Relaxed structures: I4/mmm In(001) on P-3m1 PtS2(0001)

12 cells of In(001) on 12 of PtS2(0001), with [1-30] along [11-20]; the film is strained by +3.6% and −3.3% in the plane and +0.2% along its normal. The learned potential PET-MAD placed the film on the substrate, for up to three pairs of terminations. DFT then relaxed up to 6 Å on each side of the interface, with the rest of the substrate held and the rest of the film rigid, and the same atoms of each slab alone.

The interface (In60Pt60S120), relaxed in r2SCAN+rVV10:
240
Lattice="-10.6684 0 0 3.5561 -12.3188 0 0 0 48" pbc="T T F"
S -5.338 -11.299 6.518
S -1.782 -11.299 6.518
S 1.774 -11.299 6.518
S -7.116 -8.219 6.518
S -3.56 -8.219 6.518
S -0.004 -8.219 6.518
S -8.894 -5.139 6.518
S -5.338 -5.139 6.518
S -1.782 -5.139 6.518
S -7.116 -2.06 6.518
S -3.56 -2.06 6.518
S -0.004 -2.06 6.518
Pt -5.338 -9.247 7.754
Pt -1.782 -9.247 7.754
Pt 1.774 -9.247 7.754
Pt -7.116 -6.167 7.754
Pt -3.56 -6.167 7.754
Pt -0.004 -6.167 7.754
Pt -8.894 -3.087 7.754
Pt -5.338 -3.087 7.754
Pt -1.782 -3.087 7.754
Pt -7.116 -0.008 7.754
Pt -3.56 -0.008 7.754
Pt -0.004 -0.008 7.754
S -7.116 -10.27 8.967
S -3.56 -10.27 8.967
S -0.004 -10.27 8.967
S -5.338 -7.191 8.967
S -1.782 -7.191 8.967
S 1.774 -7.191 8.967
S -7.116 -4.111 8.967
S -3.56 -4.111 8.967
S -0.004 -4.111 8.967
S -8.895 -1.031 8.967
S -5.338 -1.031 8.967
S -1.782 -1.031 8.967
S -5.334 -11.292 11.601
S -1.778 -11.292 11.601
S 1.778 -11.292 11.601
S -7.112 -8.212 11.601
S -3.556 -8.212 11.601
S 0 -8.212 11.601
S -8.89 -5.133 11.601
S -5.334 -5.133 11.601
S -1.778 -5.133 11.601
S -7.112 -2.053 11.601
S -3.556 -2.053 11.601
S 0 -2.053 11.601
Pt -5.334 -9.239 12.826
Pt -1.778 -9.239 12.826
Pt 1.778 -9.239 12.826
Pt -7.112 -6.159 12.826
Pt -3.556 -6.159 12.826
Pt 0 -6.159 12.826
Pt -8.89 -3.08 12.826
Pt -5.334 -3.08 12.826
Pt -1.778 -3.08 12.826
Pt -7.112 0 12.826
Pt -3.556 0 12.826
Pt 0 0 12.826
S -7.112 -10.266 14.051
S -3.556 -10.266 14.051
S 0 -10.266 14.051
S -5.334 -7.186 14.051
S -1.778 -7.186 14.051
S 1.778 -7.186 14.051
S -7.112 -4.106 14.051
S -3.556 -4.106 14.051
S 0 -4.106 14.051
S -8.89 -1.027 14.051
S -5.334 -1.027 14.051
S -1.778 -1.027 14.051
S -5.334 -11.292 16.694
S -1.778 -11.292 16.694
S 1.778 -11.292 16.694
S -7.112 -8.212 16.694
S -3.556 -8.212 16.694
S 0 -8.212 16.694
S -8.89 -5.133 16.694
S -5.334 -5.133 16.694
S -1.778 -5.133 16.694
S -7.112 -2.053 16.694
S -3.556 -2.053 16.694
S 0 -2.053 16.694
Pt -5.334 -9.239 17.919
Pt -1.778 -9.239 17.919
Pt 1.778 -9.239 17.919
Pt -7.112 -6.159 17.919
Pt -3.556 -6.159 17.919
Pt 0 -6.159 17.919
Pt -8.89 -3.08 17.919
Pt -5.334 -3.08 17.919
Pt -1.778 -3.08 17.919
Pt -7.112 0 17.919
Pt -3.556 0 17.919
Pt 0 0 17.919
S -7.112 -10.266 19.144
S -3.556 -10.266 19.144
S 0 -10.266 19.144
S -5.334 -7.186 19.144
S -1.778 -7.186 19.144
S 1.778 -7.186 19.144
S -7.112 -4.106 19.144
S -3.556 -4.106 19.144
S 0 -4.106 19.144
S -8.89 -1.027 19.144
S -5.334 -1.027 19.144
S -1.778 -1.027 19.144
S -5.334 -11.292 21.788
S -1.778 -11.292 21.788
S 1.778 -11.292 21.788
S -7.112 -8.212 21.788
S -3.556 -8.212 21.788
S 0 -8.212 21.788
S -8.89 -5.133 21.788
S -5.334 -5.133 21.788
S -1.778 -5.133 21.788
S -7.112 -2.053 21.788
S -3.556 -2.053 21.788
S 0 -2.053 21.788
Pt -5.334 -9.239 23.013
Pt -1.778 -9.239 23.013
Pt 1.778 -9.239 23.013
Pt -7.112 -6.159 23.013
Pt -3.556 -6.159 23.013
Pt 0 -6.159 23.013
Pt -8.89 -3.08 23.013
Pt -5.334 -3.08 23.013
Pt -1.778 -3.08 23.013
Pt -7.112 0 23.013
Pt -3.556 0 23.013
Pt 0 0 23.013
S -7.112 -10.266 24.238
S -3.556 -10.266 24.238
S 0 -10.266 24.238
S -5.334 -7.186 24.238
S -1.778 -7.186 24.238
S 1.778 -7.186 24.238
S -7.112 -4.106 24.238
S -3.556 -4.106 24.238
S 0 -4.106 24.238
S -8.89 -1.027 24.238
S -5.334 -1.027 24.238
S -1.778 -1.027 24.238
S -5.322 -11.289 26.873
S -1.768 -11.295 26.853
S 1.794 -11.277 26.857
S -7.106 -8.199 26.904
S -3.56 -8.202 26.887
S 0.007 -8.2 26.872
S -8.897 -5.137 26.895
S -5.352 -5.142 26.903
S -1.798 -5.136 26.88
S -7.112 -2.071 26.875
S -3.56 -2.067 26.86
S -0.002 -2.058 26.863
Pt -7.108 -12.316 28.082
Pt -5.331 -9.238 28.117
Pt -1.769 -9.238 28.085
Pt 1.78 -9.229 28.104
Pt -7.124 -6.155 28.14
Pt -3.566 -6.16 28.121
Pt -0.012 -6.155 28.105
Pt -8.9 -3.083 28.102
Pt -5.339 -3.089 28.105
Pt -1.785 -3.081 28.088
Pt -7.103 -0.009 28.087
Pt -3.547 0 28.066
S -3.541 -10.277 29.322
S 0.004 -10.265 29.328
S -8.895 -1.031 29.336
S -5.324 -1.031 29.33
S -1.775 -1.014 29.326
S -7.111 -10.276 29.353
S -5.339 -7.193 29.384
S -1.782 -7.188 29.353
S 1.759 -7.186 29.382
S -7.13 -4.102 29.391
S -3.565 -4.107 29.37
S -0.013 -4.103 29.361
In -7.712 -8.123 32.044
In -8.755 -5.009 31.993
In -5.164 -4.17 32.007
In -6.562 -11.163 32.123
In -3.412 -10.318 32.142
In -0.186 -9.306 32.113
In -4.267 -7.25 32.109
In -1.14 -6.275 32.112
In -1.671 -3.183 32.102
In -9.34 -1.901 32.116
In -6.175 -1.108 32.102
In -2.514 -0.033 32.085
In -1.28 -11.362 34.433
In -6.428 -6.133 34.377
In -3.974 -2.072 34.353
In 1.974 -10.249 34.51
In -5.48 -9.168 34.515
In 1.057 -7.184 34.526
In -3.138 -5.116 34.526
In -7.284 -3.119 34.505
In -4.59 -12.313 34.595
In -2.186 -8.233 34.572
In 0.149 -4.136 34.612
In -0.721 -1.039 34.583
In 0.75 -12.304 36.91
In -6.658 -11.277 36.91
In -3.398 -10.251 36.91
In -0.139 -9.224 36.91
In -7.547 -8.198 36.91
In -4.288 -7.171 36.91
In -1.028 -6.145 36.91
In -8.436 -5.118 36.91
In -5.177 -4.091 36.91
In -1.917 -3.065 36.91
In -9.325 -2.038 36.91
In -6.066 -1.012 36.91
In -4.583 -12.309 39.271
In -1.323 -11.283 39.271
In 1.937 -10.256 39.271
In -5.472 -9.23 39.271
In -2.212 -8.203 39.271
In 1.048 -7.176 39.271
In -6.361 -6.15 39.271
In -3.101 -5.123 39.271
In 0.159 -4.097 39.271
In -7.25 -3.07 39.271
In -3.99 -2.044 39.271
In -0.73 -1.017 39.271
In 0.752 -12.305 41.633
In -6.657 -11.279 41.633
In -3.397 -10.252 41.633
In -0.137 -9.226 41.633
In -7.546 -8.199 41.633
In -4.286 -7.173 41.633
In -1.026 -6.146 41.633
In -8.435 -5.119 41.633
In -5.175 -4.093 41.633
In -1.916 -3.066 41.633
In -9.324 -2.04 41.633
In -6.064 -1.013 41.633

The strained slab of I4/mmm In(001) alone (In60), relaxed in r2SCAN+rVV10:
60
Lattice="-10.6684 0 0 3.5561 -12.3188 0 0 0 23.04" pbc="T T F"
In -6.653 -11.353 6.766
In -3.399 -10.329 6.764
In -0.13 -9.303 6.765
In -7.537 -8.271 6.763
In -4.279 -7.245 6.761
In -1.02 -6.225 6.761
In -8.432 -5.191 6.765
In -5.174 -4.166 6.763
In -1.914 -3.146 6.769
In -9.321 -2.113 6.766
In -6.056 -1.088 6.764
In -2.794 -0.062 6.763
In -1.319 -11.348 9.126
In 1.943 -10.322 9.129
In -5.468 -9.292 9.129
In -2.211 -8.27 9.127
In 1.05 -7.244 9.127
In -6.36 -6.213 9.128
In -3.1 -5.19 9.128
In 0.16 -4.165 9.129
In -7.248 -3.133 9.129
In -3.989 -2.108 9.13
In -0.728 -1.086 9.129
In -8.134 -0.054 9.13
In -6.659 -11.293 11.511
In -3.399 -10.266 11.511
In -0.139 -9.24 11.511
In -7.548 -8.213 11.511
In -4.288 -7.186 11.511
In -1.028 -6.16 11.511
In -8.437 -5.133 11.511
In -5.177 -4.107 11.511
In -1.917 -3.08 11.511
In -9.326 -2.054 11.511
In -6.066 -1.027 11.511
In -2.806 -0.001 11.511
In -1.323 -11.298 13.872
In 1.936 -10.271 13.872
In -5.472 -9.245 13.872
In -2.212 -8.218 13.872
In 1.047 -7.192 13.872
In -6.361 -6.165 13.872
In -3.102 -5.139 13.872
In 0.158 -4.112 13.872
In -7.25 -3.086 13.872
In -3.991 -2.059 13.872
In -0.731 -1.032 13.872
In -8.139 -0.006 13.872
In -6.657 -11.294 16.234
In -3.398 -10.267 16.234
In -0.138 -9.241 16.234
In -7.546 -8.214 16.234
In -4.287 -7.188 16.234
In -1.027 -6.161 16.234
In -8.435 -5.135 16.234
In -5.176 -4.108 16.234
In -1.916 -3.081 16.234
In -9.325 -2.055 16.234
In -6.065 -1.028 16.234
In -2.805 -0.002 16.234
